Relaxed point defects in BaTi4P6O24 (R-3)

Each is one defect in a periodic cell, named by the atoms that it adds and removes. Nearby atoms may have rearranged, and its site needn't be the most stable one. Unless it was free, the lattice is the bulk crystal's, which may come from another functional.

Sb in place of one Ti atom (Ba3O72P18SbTi11, charge +1), loosely relaxed in r2SCAN:
105
Lattice="0 4.7899 -7.7568 0 9.5798 7.7568 12.4445 7.1848 0" pbc="T T T"
Ti 8.297 9.584 -7.334
O 2.904 6.171 -6.988
O 7.127 8.513 -6.282
O 7.957 11.128 -6.273
O 11.773 13.374 -5.554
O 1.541 4.729 -5.521
O 11.614 10.674 -5.51
O 3.585 5.745 -4.572
O 5.697 7.429 -4.57
O 3.171 8.42 -4.564
O 7.746 12.914 -4.561
Ti 0.011 4.794 -4.269
Ti 4.169 7.192 -3.518
Ti 8.283 14.388 -3.519
O 0.959 3.569 -3.181
O 0.589 6.231 -3.18
O 5.139 10.777 -3.203
O 2.605 11.701 -3.197
O 10.914 11.776 -3.181
O 6.738 14.431 -2.257
O 4.872 5.832 -2.239
O 2.62 7.255 -2.198
O 4.981 8.501 -2.247
O 9.004 13.012 -2.197
O 9.115 15.669 -2.232
P 1.192 2.742 -1.93
P 5.953 4.794 -1.919
P 1.183 6.845 -1.927
P 9.474 6.82 -1.918
P 5.33 9.959 -1.93
P 1.8 11.956 -1.926
P 10.078 11.972 -1.93
P 5.3 14.012 -1.929
P 9.471 17.126 -1.917
O 2.619 2.904 -1.458
O 0.327 7.999 -1.457
O 8.647 8.029 -1.485
O 6.791 10.064 -1.488
O 1.161 10.64 -1.481
O 9.505 10.652 -1.466
O 10.928 17.235 -1.475
O 0.215 3.172 -0.768
O 6.799 5.371 -0.777
O 1.298 5.784 -0.765
O 4.41 10.398 -0.785
O 2.637 12.539 -0.782
O 10.936 12.596 -0.76
O 5.381 13.001 -0.781
O 8.546 17.577 -0.78
Ti 8.285 9.571 -0.431
Ti 12.439 16.775 -0.419
Ba 4.217 7.22 -0.003
Ba 0.002 14.296 -0.008
Ba 8.23 14.405 -0.007
Sb 0.002 4.789 0.366
Ti 4.143 11.974 0.426
O 3.867 3.979 0.766
O 7.066 8.564 0.777
O 1.483 9.013 0.777
O 9.825 9.03 0.757
O 8.044 11.162 0.762
O 11.198 15.715 0.752
O 5.655 16.196 0.774
O 12.181 18.349 0.784
O 1.477 4.237 1.524
O 2.972 10.902 1.478
O 11.241 10.967 1.528
O 5.662 11.494 1.468
O 3.801 13.524 1.481
O 12.186 13.527 1.522
O 9.805 18.682 1.486
P 2.967 4.433 1.914
P 7.134 7.542 1.925
P 2.34 9.583 1.914
P 10.652 9.585 1.914
P 7.12 11.616 1.898
P 2.982 14.735 1.913
P 11.261 14.714 1.902
P 6.509 16.772 1.915
P 11.257 18.793 1.928
O 3.272 5.902 2.185
O 5.691 7.127 2.233
O 3.426 8.548 2.219
O 7.463 13.073 2.218
O 9.842 14.234 2.184
O 7.595 15.741 2.232
O 1.533 9.814 3.192
O 9.852 9.81 3.188
O 7.326 10.798 3.175
O 11.851 15.302 3.179
O 11.459 17.978 3.2
Ti 4.137 7.19 3.502
Ti 8.301 14.358 3.511
Ti 12.434 16.745 4.238
O 4.673 8.648 4.561
O 9.285 13.15 4.56
O 6.762 14.124 4.566
O 8.873 15.815 4.561
O 0.713 8.197 5.504
O 10.914 16.823 5.531
O 0.827 10.873 5.555
O 4.486 10.439 6.268
O 5.312 13.06 6.28
O 9.547 15.383 6.984
Ti 4.164 11.973 7.334

Sb in place of one Ti atom (Ba3O72P18SbTi11, charge -1), loosely relaxed in r2SCAN:
105
Lattice="0 4.7899 -7.7568 0 9.5798 7.7568 12.4445 7.1848 0" pbc="T T T"
Ti 8.328 9.59 -7.34
O 2.896 6.219 -6.971
O 7.18 8.519 -6.264
O 7.954 11.152 -6.297
O 11.69 10.66 -5.547
O 11.694 13.294 -5.489
O 1.573 4.778 -5.446
O 3.575 8.514 -4.651
O 7.556 12.975 -4.651
O 3.671 5.79 -4.59
O 5.917 7.335 -4.481
O 9.759 14.451 -4.485
Ti -0.001 4.772 -4.187
Ti 4.294 7.239 -3.529
Ti 8.178 14.336 -3.522
O 5.121 10.796 -3.202
O 2.582 11.73 -3.211
O 0.831 3.447 -3.126
O 0.707 6.141 -3.126
O 10.864 11.859 -3.146
O 2.667 7.514 -2.45
O 8.708 12.847 -2.367
O 4.871 5.834 -2.212
O 5.106 8.517 -2.225
O 6.67 14.495 -2.218
O 9.062 15.636 -2.224
P 1.35 6.902 -1.961
P 1.2 2.562 -1.932
P 5.969 4.806 -1.917
P 9.494 6.846 -1.927
P 5.367 9.994 -1.92
P 1.757 11.929 -1.937
P 9.939 12.035 -1.938
P 5.247 14.035 -1.911
P 9.447 17.085 -1.922
O 0.362 8.005 -1.555
O 2.639 2.895 -1.522
O 8.625 8.032 -1.511
O 6.82 10.173 -1.493
O 1.162 10.594 -1.514
O 9.493 10.64 -1.474
O 10.908 17.165 -1.477
O 6.819 5.358 -0.771
O 1.709 6.034 -0.772
O 4.414 10.407 -0.788
O 2.597 12.522 -0.791
O 10.544 12.81 -0.783
O 5.338 13 -0.781
O 8.547 17.587 -0.788
O 0.259 2.675 -0.745
Ti 0 9.504 -0.455
Ti 8.304 9.581 -0.435
Ba 4.086 7.256 -0.054
Ba 8.272 14.248 -0.036
Ba 0.104 14.377 0.016
Ti 4.103 11.99 0.421
Sb 0.028 4.747 0.47
O 3.852 4.098 0.646
O 1.621 8.952 0.623
O 6.979 8.535 0.67
O 9.753 9.022 0.812
O 7.996 11.164 0.786
O 11.294 15.65 0.794
O 5.622 16.266 0.821
O 12.221 18.256 0.801
O 2.919 10.921 1.477
O 5.613 11.513 1.477
O 3.772 13.553 1.459
O 9.852 18.706 1.462
O 1.564 4.131 1.73
O 11.177 10.907 1.712
P 7.048 7.534 1.832
P 2.342 9.551 1.835
O 12.238 13.524 1.775
P 3.032 4.467 1.895
P 7.071 11.625 1.918
P 2.996 14.785 1.935
P 6.581 16.758 1.912
P 11.311 18.784 1.917
P 10.595 9.539 1.995
P 11.273 14.671 1.979
O 5.628 7.047 2.134
O 7.686 15.714 2.114
O 3.247 5.959 2.17
O 3.48 8.598 2.209
O 7.415 13.084 2.229
O 9.824 14.194 2.161
O 1.418 9.663 3.03
O 7.26 10.83 3.199
O 11.461 18.019 3.229
O 11.641 15.347 3.298
Ti 4.118 7.194 3.481
Ti 8.327 14.361 3.486
Ti 12.419 16.736 4.238
O 8.94 15.822 4.534
O 4.655 8.658 4.565
O 9.269 13.115 4.552
O 6.78 14.189 4.558
O 1.102 10.676 5.386
O 0.637 8.13 5.516
O 10.93 16.903 5.573
O 5.349 13.046 6.239
O 4.414 10.437 6.301
O 9.557 15.396 6.963
Ti 4.141 12.032 7.321

Sb in place of one Ti atom (Ba3O72P18SbTi11, atomic moments summing to 0.9 μB), loosely relaxed in r2SCAN:
105
Lattice="0 4.7899 -7.7568 0 9.5798 7.7568 12.4445 7.1848 0" pbc="T T T"
Ti 8.317 9.589 -7.338
O 2.905 6.206 -6.988
O 7.167 8.511 -6.266
O 7.95 11.14 -6.284
O 11.676 10.674 -5.573
O 1.564 4.771 -5.497
O 11.726 13.336 -5.538
O 3.642 5.77 -4.59
O 3.409 8.466 -4.595
O 7.623 12.929 -4.592
O 5.841 7.365 -4.504
Ti 0.007 4.78 -4.258
Ti 4.253 7.204 -3.515
Ti 8.226 14.349 -3.518
O 0.931 3.522 -3.188
O 0.615 6.194 -3.177
O 5.108 10.771 -3.199
O 2.584 11.741 -3.2
O 10.888 11.763 -3.2
O 2.635 7.365 -2.332
O 8.881 12.918 -2.289
O 4.863 5.816 -2.21
O 5.038 8.496 -2.214
O 6.716 14.447 -2.218
O 9.086 15.645 -2.22
P 1.221 2.678 -1.955
P 1.244 6.861 -1.961
P 10.031 11.969 -1.955
P 5.969 4.799 -1.911
P 9.479 6.838 -1.925
P 5.334 9.968 -1.916
P 1.768 11.955 -1.926
P 5.281 14.013 -1.911
P 9.452 17.1 -1.915
O 2.655 2.911 -1.507
O 0.34 8 -1.511
O 8.61 8.024 -1.504
O 6.792 10.122 -1.488
O 1.154 10.623 -1.504
O 9.496 10.626 -1.476
O 10.913 17.199 -1.473
O 0.246 2.971 -0.785
O 6.811 5.366 -0.766
O 1.471 5.874 -0.789
O 4.397 10.399 -0.781
O 2.607 12.536 -0.778
O 10.8 12.666 -0.804
O 5.356 12.984 -0.778
O 8.542 17.583 -0.784
Ti 8.278 9.567 -0.434
Ti 12.439 16.733 -0.442
Ba 4.085 7.21 -0.029
Ba 8.305 14.271 -0.019
Sb 0.017 4.767 0.424
Ti 4.117 11.977 0.427
O 3.868 4.057 0.699
O 7.013 8.554 0.734
O 1.564 8.965 0.686
O 9.768 9.013 0.784
O 8.01 11.17 0.767
O 11.233 15.68 0.77
O 5.631 16.238 0.812
O 12.215 18.275 0.799
O 2.936 10.912 1.479
O 5.628 11.496 1.481
O 3.79 13.545 1.46
O 9.841 18.699 1.462
O 1.527 4.151 1.645
O 11.171 10.938 1.616
O 12.235 13.544 1.661
P 3.007 4.443 1.91
P 7.075 7.533 1.88
P 2.338 9.562 1.869
P 10.605 9.557 1.949
P 7.089 11.614 1.909
P 11.269 14.696 1.944
P 2.999 14.769 1.915
P 6.56 16.759 1.917
P 11.295 18.792 1.911
O 3.242 5.928 2.188
O 5.642 7.076 2.172
O 3.456 8.576 2.218
O 7.432 13.071 2.231
O 9.841 14.196 2.176
O 7.655 15.712 2.151
O 1.464 9.733 3.102
O 9.8 9.706 3.236
O 7.295 10.8 3.182
O 11.723 15.345 3.249
O 11.461 18.029 3.222
Ti 4.122 7.192 3.496
Ti 8.319 14.355 3.498
Ti 12.419 16.756 4.24
O 8.925 15.818 4.536
O 4.679 8.648 4.565
O 9.27 13.122 4.557
O 6.777 14.175 4.564
O 0.664 8.178 5.521
O 0.979 10.788 5.463
O 10.913 16.891 5.561
O 4.462 10.431 6.292
O 5.357 13.041 6.26
O 9.548 15.391 6.967
Ti 4.173 12.004 7.328
Ba 0.074 9.617 7.748

Ge in place of one P atom (Ba3GeO72P17Ti12, charge -1), loosely relaxed in r2SCAN:
105
Lattice="0 4.7899 -7.7568 0 9.5798 7.7568 12.4445 7.1848 0" pbc="T T T"
Ti 8.229 9.532 -7.329
O 2.85 6.127 -7.022
O 6.943 8.516 -6.34
O 7.955 11.115 -6.26
O 1.568 4.668 -5.506
O 11.542 10.894 -5.532
O 11.84 13.461 -5.549
O 3.577 5.757 -4.603
O 5.655 7.405 -4.55
O 3.136 8.414 -4.553
O 7.728 12.924 -4.565
Ti 12.416 11.973 -4.277
Ti 4.108 7.186 -3.5
Ti 8.323 14.373 -3.519
O 0.932 3.548 -3.198
O 0.583 6.245 -3.188
O 5.139 10.739 -3.188
O 2.636 11.768 -3.219
O 10.882 11.795 -3.177
O 4.766 5.773 -2.254
O 9.163 15.663 -2.261
O 2.59 7.293 -2.209
O 4.996 8.465 -2.225
O 8.969 13.008 -2.199
O 6.766 14.479 -2.222
P 1.161 2.768 -1.911
P 5.901 4.794 -1.925
P 1.147 6.842 -1.913
P 9.487 6.785 -1.879
P 5.36 9.922 -1.917
P 1.832 11.928 -1.927
P 10.086 11.999 -1.902
P 5.339 14.012 -1.921
P 9.448 17.136 -1.934
O 1.244 10.563 -1.588
O 2.626 2.917 -1.485
O 0.295 8.019 -1.471
O 8.683 8.016 -1.461
O 6.825 10.034 -1.506
O 9.488 10.662 -1.471
O 10.887 17.281 -1.457
O 8.443 17.536 -0.85
O 0.241 3.226 -0.771
O 6.7 5.412 -0.783
O 1.247 5.815 -0.768
O 4.462 10.367 -0.757
O 2.694 12.468 -0.775
O 10.926 12.589 -0.763
O 5.422 12.993 -0.779
Ti 0.023 9.638 -0.438
Ti 8.335 9.569 -0.426
Ba 4.143 7.185 -0.008
Ba 0.089 14.36 0.029
Ba 8.311 14.442 0.004
Ti 4.179 11.96 0.429
Ti 12.432 12.015 0.421
O 12.363 18.388 0.615
O 1.56 8.993 0.739
O 3.866 3.933 0.783
O 7.084 8.566 0.771
O 9.841 9.015 0.771
O 8.068 11.162 0.771
O 5.574 16.119 0.795
O 11.245 15.852 0.85
O 9.581 18.485 1.424
O 1.496 4.334 1.486
O 3.025 10.891 1.493
O 11.23 10.978 1.478
O 5.695 11.499 1.488
O 3.836 13.523 1.472
O 12.089 13.572 1.456
P 2.956 4.422 1.916
P 7.142 7.539 1.91
P 2.366 9.572 1.906
P 10.685 9.616 1.904
P 7.155 11.625 1.909
P 2.979 14.712 1.899
P 11.288 14.779 1.944
P 6.422 16.756 1.907
Ge 11.232 18.774 1.91
O 3.343 5.874 2.209
O 5.697 7.126 2.212
O 3.457 8.542 2.235
O 7.494 13.089 2.208
O 9.835 14.368 2.224
O 7.561 15.777 2.221
O 1.54 9.814 3.161
O 9.863 9.79 3.185
O 7.359 10.823 3.193
O 11.905 15.271 3.244
O 11.454 17.952 3.434
Ti 4.175 7.181 3.5
Ti 8.294 14.405 3.508
Ti 0.021 9.577 4.292
O 9.259 13.158 4.537
O 4.768 8.627 4.552
O 6.736 14.173 4.564
O 8.895 15.838 4.565
O 0.744 8.17 5.585
O 0.878 10.867 5.578
O 10.947 16.73 5.643
O 4.468 10.409 6.252
O 5.314 13.026 6.266
O 9.465 15.314 6.985
Ti 4.122 11.96 7.31

Ge in place of one P atom (Ba3GeO72P17Ti12, charge +1), loosely relaxed in r2SCAN:
105
Lattice="0 4.7899 -7.7568 0 9.5798 7.7568 12.4445 7.1848 0" pbc="T T T"
Ti 8.196 9.576 -7.379
O 2.837 6.107 -7.025
O 6.951 8.523 -6.379
O 7.962 11.146 -6.322
O 1.488 4.624 -5.54
O 11.663 13.15 -5.532
O 11.923 10.079 -5.076
O 3.472 5.751 -4.596
O 5.59 7.436 -4.609
O 7.809 12.891 -4.567
O 3.081 8.454 -4.487
Ti 0.043 4.714 -4.15
Ti 4.084 7.177 -3.524
Ti 8.33 14.363 -3.51
O 0.624 6.216 -3.219
O 5.094 10.795 -3.16
O 10.907 11.778 -3.155
O 0.987 3.59 -3.016
O 4.8 5.78 -2.294
O 4.969 8.487 -2.266
O 6.735 14.442 -2.288
O 2.598 7.244 -2.161
O 9.015 13.03 -2.167
O 9.071 15.688 -2.247
P 1.885 11.951 -2.027
P 5.303 14.021 -1.953
P 9.458 17.147 -1.997
P 5.908 4.787 -1.935
P 1.171 6.769 -1.9
P 9.486 6.843 -1.914
P 5.333 9.933 -1.92
P 10.094 11.985 -1.879
P 1.19 2.767 -1.752
O 1.259 10.572 -1.767
O 0.275 7.942 -1.49
O 8.656 8.042 -1.486
O 6.801 10.039 -1.517
O 9.471 10.646 -1.506
O 10.915 17.19 -1.526
O 2.653 2.903 -1.394
O 8.508 17.668 -0.919
O 6.735 5.444 -0.823
O 1.208 5.745 -0.771
O 2.702 12.436 -0.848
O 5.397 13.005 -0.801
Ti 0.135 9.622 -0.664
O 4.449 10.349 -0.736
O 10.936 12.506 -0.705
O 0.267 3.198 -0.62
Ti 8.316 9.601 -0.445
Ba 4.254 7.194 -0.025
Ba 8.118 14.395 -0.011
Ba 12.246 21.228 0.098
Ti 4.19 11.968 0.433
O 12.358 18.432 0.374
Ti 12.421 12.007 0.498
O 1.554 9.066 0.638
O 8.051 11.223 0.716
O 7.092 8.616 0.786
O 9.808 9.056 0.783
O 5.627 16.086 0.772
O 3.862 3.865 0.858
O 11.283 16.213 1.071
O 12.073 13.792 1.436
O 9.547 18.52 1.418
O 1.508 4.467 1.539
O 2.987 10.932 1.5
O 5.689 11.52 1.484
O 3.785 13.505 1.474
O 11.383 10.841 1.601
Ge 11.185 18.064 1.61
P 2.343 9.598 1.843
P 7.183 7.574 1.906
P 7.159 11.62 1.894
P 2.912 14.693 1.887
P 6.424 16.772 1.897
P 2.977 4.443 1.96
P 10.68 9.52 1.951
P 11.241 14.91 2.015
O 9.788 14.494 2.135
O 3.452 5.877 2.198
O 5.737 7.172 2.228
O 3.403 8.559 2.186
O 7.496 13.079 2.237
O 7.553 15.805 2.262
O 1.43 9.807 3.082
O 7.384 10.769 3.134
O 9.908 9.77 3.245
O 11.722 15.449 3.357
O 11.503 18.38 3.39
Ti 4.219 7.205 3.45
Ti 8.262 14.399 3.505
O 2.59 7.045 4.404
Ti 0.129 9.599 4.426
O 4.691 8.661 4.531
O 9.333 13.15 4.455
O 6.752 14.111 4.567
O 8.878 15.817 4.585
O 10.928 16.882 5.507
O 0.756 8.208 5.553
O 0.868 10.869 5.68
O 4.474 10.43 6.246
O 5.319 13.051 6.314
O 9.603 15.419 6.994
Ti 4.149 11.94 7.362

Ge in place of one P atom (Ba3GeO72P17Ti12, charge +3), loosely relaxed in r2SCAN:
105
Lattice="0 4.7899 -7.7568 0 9.5798 7.7568 12.4445 7.1848 0" pbc="T T T"
Ti 8.155 9.58 -7.369
O 2.865 6.035 -7.058
O 6.899 8.529 -6.402
O 1.48 4.635 -5.544
O 11.671 13.177 -5.499
O 11.809 10.199 -5.053
O 3.473 5.758 -4.608
O 5.609 7.39 -4.61
O 7.885 12.901 -4.592
O 3.106 8.461 -4.463
Ti 0.107 4.817 -4.107
Ti 4.114 7.187 -3.513
Ti 8.341 14.374 -3.51
O 0.705 6.261 -3.189
O 5.088 10.802 -3.156
O 10.967 11.807 -3.131
O 1.025 3.591 -3.045
O 4.766 5.764 -2.28
O 5.037 8.478 -2.286
O 6.742 14.36 -2.298
O 9.056 13.051 -2.179
O 9.02 15.703 -2.217
O 2.64 7.311 -2.113
P 1.902 11.938 -2.042
P 5.301 13.99 -1.953
P 9.458 17.151 -1.999
P 5.886 4.781 -1.945
P 9.467 6.857 -1.923
P 5.359 9.933 -1.934
P 10.127 12.01 -1.865
P 1.201 2.773 -1.77
P 1.232 6.807 -1.848
O 1.294 10.558 -1.754
O 10.934 17.172 -1.592
O 0.283 7.942 -1.464
O 8.667 8.077 -1.49
O 6.82 10.078 -1.518
O 9.504 10.672 -1.493
O 2.666 2.858 -1.407
O 2.72 12.437 -0.877
O 8.578 17.694 -0.869
O 6.721 5.432 -0.829
O 5.371 12.992 -0.783
O 1.259 5.765 -0.742
Ti 0.138 9.635 -0.695
O 4.464 10.316 -0.74
O 10.964 12.532 -0.692
O 0.291 3.231 -0.639
Ti 8.327 9.633 -0.432
Ba 4.332 7.225 -0.025
Ba 8.111 14.345 -0.006
Ba 12.181 21.218 0.125
Ti 4.179 11.912 0.421
O 12.235 18.427 0.37
Ti 0.014 4.822 0.509
O 1.432 9.079 0.71
O 8.037 11.238 0.728
O 7.108 8.621 0.772
O 9.816 9.084 0.806
O 5.642 16.057 0.768
O 3.852 3.804 0.873
O 11.122 16.092 0.958
O 7.922 6.352 1.43
O 2.954 10.904 1.474
O 5.67 11.479 1.485
O 3.771 13.458 1.496
O 12.093 13.773 1.461
Ge 11.013 17.862 1.458
O 1.528 4.471 1.565
O 11.408 10.855 1.599
O 9.46 18.539 1.563
P 7.199 7.601 1.912
P 2.306 9.582 1.866
P 7.135 11.62 1.909
P 2.927 14.667 1.895
P 6.435 16.753 1.885
P 2.998 4.431 1.974
P 10.69 9.552 1.972
P 11.203 14.85 2.006
O 3.515 5.855 2.175
O 3.365 8.53 2.166
O 7.435 13.085 2.246
O 9.774 14.394 2.177
O 7.602 15.825 2.232
O 5.751 7.248 2.269
O 7.373 10.769 3.145
O 11.681 18.488 3.127
O 1.473 9.81 3.155
O 9.926 9.829 3.265
O 11.693 15.567 3.26
Ti 4.211 7.204 3.446
Ti 8.237 14.395 3.504
O 2.56 7.029 4.369
O 4.642 8.654 4.549
Ti 0.145 9.561 4.465
O 9.288 13.149 4.464
O 6.72 14.125 4.555
O 8.846 15.821 4.592
O 10.913 16.886 5.475
O 0.734 8.174 5.551
O 0.822 10.883 5.668
O 4.515 10.428 6.246
O 5.331 13.035 6.319
O 9.575 15.457 7.01
Ti 4.168 11.931 7.358

Ge in place of one P atom (Ba3GeO72P17Ti12, charge +2, atomic moments summing to 0.9 μB), loosely relaxed in r2SCAN:
105
Lattice="0 4.7899 -7.7568 0 9.5798 7.7568 12.4445 7.1848 0" pbc="T T T"
Ti 8.143 9.583 -7.373
O 2.833 6.074 -7.025
O 6.894 8.523 -6.408
O 1.473 4.61 -5.536
O 11.682 13.193 -5.492
O 11.764 10.167 -5.049
O 3.455 5.75 -4.586
O 5.612 7.38 -4.612
O 7.891 12.895 -4.588
O 3.114 8.455 -4.481
Ti 0.124 4.862 -4.097
Ti 4.115 7.181 -3.523
Ti 8.336 14.371 -3.501
O 0.731 6.292 -3.191
O 5.087 10.804 -3.157
O 1.021 3.597 -3.055
O 10.984 11.823 -3.131
O 4.762 5.761 -2.272
O 5.037 8.483 -2.287
O 6.741 14.379 -2.297
O 9.057 13.044 -2.175
O 9.04 15.691 -2.208
O 2.65 7.337 -2.097
P 1.911 11.947 -2.034
P 5.303 13.989 -1.951
P 9.463 17.142 -1.99
P 5.872 4.764 -1.94
P 9.472 6.849 -1.915
P 5.352 9.938 -1.926
P 10.136 12.011 -1.865
P 1.198 2.777 -1.782
P 1.247 6.823 -1.835
O 1.311 10.562 -1.742
O 10.945 17.179 -1.597
O 0.284 7.948 -1.457
O 8.673 8.072 -1.492
O 6.818 10.08 -1.514
O 9.516 10.669 -1.495
O 2.657 2.86 -1.409
O 2.716 12.464 -0.869
O 6.723 5.42 -0.834
O 5.389 12.973 -0.797
O 8.59 17.677 -0.85
O 0.279 3.231 -0.654
O 1.268 5.768 -0.747
Ti 0.149 9.644 -0.692
O 4.449 10.324 -0.742
O 10.969 12.54 -0.689
Ti 8.325 9.632 -0.446
Ba 4.359 7.234 -0.022
Ba 8.1 14.33 -0.011
Ba 12.191 21.251 0.123
Ti 4.192 11.944 0.436
O 12.219 18.431 0.373
Ti 0.009 4.814 0.507
O 1.426 9.087 0.716
O 8.053 11.242 0.73
O 7.107 8.633 0.782
O 9.823 9.074 0.806
O 5.633 16.042 0.771
O 3.872 3.826 0.855
O 11.108 16.074 0.935
O 7.925 6.355 1.419
Ge 10.971 17.839 1.416
O 1.535 4.457 1.545
O 2.95 10.915 1.476
O 5.677 11.481 1.487
O 3.775 13.476 1.495
O 12.099 13.771 1.466
O 11.404 10.858 1.595
O 9.434 18.524 1.587
P 7.204 7.603 1.911
P 2.313 9.591 1.868
P 7.143 11.614 1.907
P 2.915 14.673 1.898
P 6.432 16.748 1.877
P 3.009 4.432 1.956
P 10.684 9.555 1.973
P 11.198 14.842 2
O 3.501 5.863 2.176
O 3.371 8.534 2.155
O 9.774 14.381 2.176
O 7.6 15.818 2.226
O 5.758 7.241 2.272
O 7.44 13.08 2.252
O 7.377 10.763 3.145
O 11.662 18.473 3.102
O 1.478 9.804 3.163
O 11.689 15.573 3.246
O 9.924 9.835 3.265
Ti 4.219 7.205 3.444
Ti 8.229 14.393 3.514
O 2.564 7.042 4.377
O 4.654 8.658 4.54
Ti 0.15 9.547 4.463
O 9.278 13.141 4.474
O 6.708 14.121 4.553
O 8.849 15.813 4.596
O 10.918 16.881 5.469
O 0.723 8.163 5.556
O 0.819 10.884 5.656
O 4.496 10.409 6.257
O 5.318 13.021 6.312
O 9.592 15.441 7.007
Ti 4.151 11.901 7.367

As in place of one O atom (AsBa3O71P18Ti12, charge -1), loosely relaxed in r2SCAN:
105
Lattice="0 4.7899 -7.7568 0 9.5798 7.7568 12.4445 7.1848 0" pbc="T T T"
Ti 8.318 9.621 -7.306
O 3.006 6.173 -6.982
O 7.133 8.547 -6.263
O 7.926 11.172 -6.277
O 11.696 10.766 -5.731
O 1.566 4.817 -5.535
O 11.649 13.301 -5.519
O 3.679 5.665 -4.564
O 5.726 7.398 -4.576
O 3.224 8.32 -4.615
O 7.687 12.94 -4.573
Ti 0.009 4.781 -4.279
Ti 4.188 7.154 -3.51
Ti 8.283 14.383 -3.517
O 0.549 6.264 -3.259
O 1.063 3.618 -3.216
O 5.082 10.716 -3.194
O 2.586 11.737 -3.159
O 10.94 11.662 -3.18
O 2.609 7.262 -2.303
O 9.09 13.035 -2.252
O 4.83 5.794 -2.173
O 4.997 8.45 -2.207
O 6.754 14.334 -2.224
O 9.041 15.694 -2.207
P 1.284 2.756 -1.971
P 1.17 6.83 -1.982
P 5.973 4.807 -1.904
P 9.465 6.884 -1.872
P 5.295 9.924 -1.908
P 1.705 11.989 -1.926
P 10.138 11.971 -1.91
P 5.301 13.95 -1.937
P 9.436 17.144 -1.905
O 0.331 8.03 -1.561
O 2.736 2.921 -1.501
O 8.566 8.052 -1.469
O 6.74 10.101 -1.462
O 1.074 10.676 -1.495
O 10.893 17.226 -1.477
O 9.45 10.69 -1.436
O 1.272 5.809 -0.855
O 0.323 3.058 -0.833
O 6.804 5.389 -0.758
O 4.338 10.354 -0.785
O 11.011 12.538 -0.783
O 2.55 12.551 -0.765
O 5.322 12.929 -0.795
O 8.543 17.625 -0.757
Ti 8.257 9.604 -0.401
Ti 12.4 16.708 -0.433
Ba 0.173 0.221 -0.046
Ba 4.035 7.17 -0.004
Ba 8.26 14.323 0.004
Ti 0.065 4.764 0.399
Ti 4.078 11.926 0.423
O 1.555 8.941 0.621
O 11.189 15.595 0.697
O 5.747 16.162 0.747
O 4.098 3.951 0.776
O 6.976 8.598 0.776
O 9.681 8.969 0.807
O 7.994 11.197 0.8
O 12.171 18.183 0.887
O 1.682 4.073 1.28
O 11.255 10.805 1.361
O 2.919 10.843 1.49
O 5.607 11.475 1.48
O 3.769 13.477 1.47
O 9.828 18.732 1.53
P 3.062 4.325 1.848
P 7.07 7.571 1.91
P 2.273 9.501 1.856
P 10.595 9.565 1.892
P 7.058 11.637 1.938
P 3.026 14.731 1.917
P 6.545 16.781 1.904
P 11.298 18.868 1.938
P 11.205 14.782 2.021
O 3.327 5.795 2.216
O 5.643 7.117 2.218
O 3.366 8.49 2.226
O 7.371 13.1 2.246
O 9.75 14.248 2.175
O 7.665 15.79 2.218
As 0.315 6.152 2.383
O 1.352 9.668 3.045
O 9.805 9.863 3.172
O 7.268 10.815 3.212
O 11.336 15.765 3.213
O 11.518 18.338 3.353
Ti 4.091 7.137 3.505
Ti 8.319 14.41 3.511
Ti 12.342 16.888 4.254
O 4.691 8.613 4.538
O 9.256 13.163 4.572
O 6.75 14.22 4.558
O 8.909 15.844 4.605
O 1.04 10.871 5.4
O 0.634 8.232 5.469
O 10.889 16.984 5.636
O 4.522 10.399 6.257
O 5.417 13.019 6.252
O 9.544 15.436 7.02
Ti 4.239 11.969 7.299
